Relaxed structures: In0.6875Al0.25Ga0.0625Sb/In0.5Al0.25Ga0.25Sb on InSb(001)

Each layer is strained to the substrate's lattice, and an alloy is one quasirandom cell.

Bulk In0.6875Al0.25Ga0.0625Sb, strained in its (001) plane (4 Al, 1 Ga, 11 In and 16 Sb atoms), relaxed in r2SCAN+rVV10:
32
Lattice="9.2306 0 0 0 9.2306 0 0 0 12.5564" pbc="T T T"
In 0.02 0.013 0.804
Al 4.601 0.015 0.816
In 0.021 4.601 0.804
Ga 4.604 4.602 0.82
Sb 6.832 0.001 2.3
Sb 6.826 4.614 2.3
Sb 2.405 0.086 2.376
Sb 2.413 4.532 2.372
Al 2.375 2.308 3.921
In 6.86 2.307 3.927
In 2.374 6.923 3.918
In 6.849 6.923 3.923
Sb 0.087 2.311 5.365
Sb 9.228 6.922 5.438
Sb 4.53 2.306 5.57
Sb 4.61 6.924 5.648
In 0.014 0.018 7.034
Al 4.601 0.015 7.049
In 0.013 4.598 7.033
Al 4.601 4.6 7.046
Sb 6.828 0.009 8.557
Sb 2.401 4.616 8.577
Sb 6.829 4.605 8.553
Sb 2.403 9.23 8.582
In 2.375 2.311 10.205
In 6.856 2.31 10.199
In 2.369 6.919 10.211
In 6.851 6.919 10.205
Sb 0 2.308 11.722
Sb 0.004 6.922 11.747
Sb 4.617 2.318 11.928
Sb 4.601 6.914 11.951

Bulk In0.5Al0.25Ga0.25Sb, strained in its (001) plane (4 Al, 4 Ga, 8 In and 16 Sb atoms), relaxed in r2SCAN+rVV10:
32
Lattice="9.2306 0 0 0 9.2306 0 0 0 12.2405" pbc="T T T"
Ga 4.654 4.645 0.708
In 9.2 4.646 0.716
In 4.65 9.2 0.72
In 9.194 9.197 0.721
Sb 2.416 4.614 2.181
Sb 2.307 0.002 2.298
Sb 6.82 4.709 2.287
Sb 6.921 9.133 2.405
In 2.347 2.349 3.868
In 6.888 2.344 3.873
In 2.342 6.883 3.869
Al 6.887 6.882 3.876
Sb 0.003 2.414 5.449
Sb 9.138 6.813 5.358
Sb 4.71 6.913 5.464
Sb 4.616 2.317 5.555
Ga 4.642 4.64 6.939
Ga 9.199 4.641 6.926
Al 4.644 9.207 6.942
In 9.199 9.205 6.925
Sb 2.303 4.706 8.319
Sb 6.923 4.611 8.415
Sb 2.4 9.138 8.418
Sb 6.827 0.014 8.515
In 2.334 2.34 9.904
Ga 6.891 2.346 9.907
Al 2.336 6.89 9.891
Al 6.898 6.898 9.899
Sb 0.002 6.92 11.276
Sb 9.124 2.307 11.375
Sb 4.618 6.82 11.375
Sb 4.717 2.407 11.472

A superlattice of the two layers (11 Al, 7 Ga, 30 In and 48 Sb atoms), relaxed in r2SCAN:
96
Lattice="9.2306 0 0 0 9.2306 0 0 0 37.1953" pbc="T T T"
Al 4.612 0 0.832
Ga 4.614 4.61 0.844
In 0.016 9.226 0.814
In 0.016 4.613 0.867
Sb 6.82 4.61 2.341
Sb 6.835 9.229 2.321
Sb 2.408 0.071 2.377
Sb 2.425 4.542 2.395
Al 2.38 2.301 3.917
In 6.861 2.299 3.949
In 2.38 6.926 3.94
In 6.849 6.926 3.944
Sb 0.096 2.307 5.366
Sb 0 6.921 5.449
Sb 4.526 2.302 5.575
Sb 4.613 6.924 5.664
In 0.018 0.019 7.035
In 0.017 4.594 7.033
Al 4.602 4.596 7.048
Al 4.602 0.015 7.051
Sb 6.829 0.008 8.549
Sb 6.831 4.603 8.549
Sb 2.404 4.614 8.575
Sb 2.407 9.228 8.576
In 2.38 2.306 10.193
In 6.853 2.306 10.188
In 2.375 6.92 10.2
In 6.851 6.921 10.195
Sb 0.001 2.295 11.695
Sb 0.008 6.932 11.726
Sb 4.617 2.314 11.915
Sb 4.601 6.915 11.942
In 0.026 0.016 13.35
In 0.025 4.597 13.307
Al 4.601 0.016 13.362
Ga 4.602 4.599 13.359
Sb 6.832 0.003 14.84
Sb 6.844 4.612 14.803
Sb 2.411 0.095 14.927
Sb 2.396 4.526 14.889
In 6.878 2.323 16.444
In 2.358 6.91 16.431
In 6.867 6.907 16.433
Al 2.362 2.327 16.465
Sb 0.078 2.31 17.918
Sb 9.228 6.925 17.967
Sb 4.547 2.394 18.063
Sb 4.612 6.843 18.115
In 4.614 0.011 19.631
In 9.226 0.009 19.575
Ga 4.611 4.613 19.58
In 9.225 4.609 19.569
Sb 2.404 4.617 21.082
Sb 6.818 4.67 21.112
Sb 2.29 0.006 21.213
Sb 6.934 9.166 21.241
In 6.89 2.346 22.748
Al 6.89 6.879 22.679
In 2.34 2.356 22.76
In 2.337 6.883 22.757
Sb 9.117 6.814 24.204
Sb 9.227 2.415 24.324
Sb 4.728 6.915 24.303
Sb 4.619 2.317 24.422
Ga 4.648 4.647 25.789
Ga 9.188 4.649 25.776
Al 4.65 9.203 25.793
In 9.19 9.199 25.779
Sb 2.299 4.711 27.156
Sb 6.922 4.616 27.264
Sb 2.399 9.136 27.259
Sb 6.825 0.016 27.368
In 2.33 2.344 28.743
Al 2.333 6.889 28.727
Al 6.899 6.899 28.737
Ga 6.89 2.353 28.752
Sb 9.23 6.919 30.11
Sb 9.12 2.308 30.222
Sb 4.619 6.813 30.194
Sb 4.718 2.418 30.307
Ga 4.66 4.657 31.787
In 9.192 4.652 31.798
In 4.654 9.193 31.757
In 9.182 9.189 31.798
Sb 2.416 4.619 33.246
Sb 2.322 9.229 33.327
Sb 6.818 4.729 33.383
Sb 6.896 9.113 33.466
In 2.369 2.333 34.899
In 6.869 2.329 34.911
In 2.361 6.898 34.911
Al 6.866 6.897 34.994
Sb 0.009 2.329 36.429
Sb 9.171 6.895 36.402
Sb 4.616 2.316 36.609
Sb 4.667 6.909 36.583
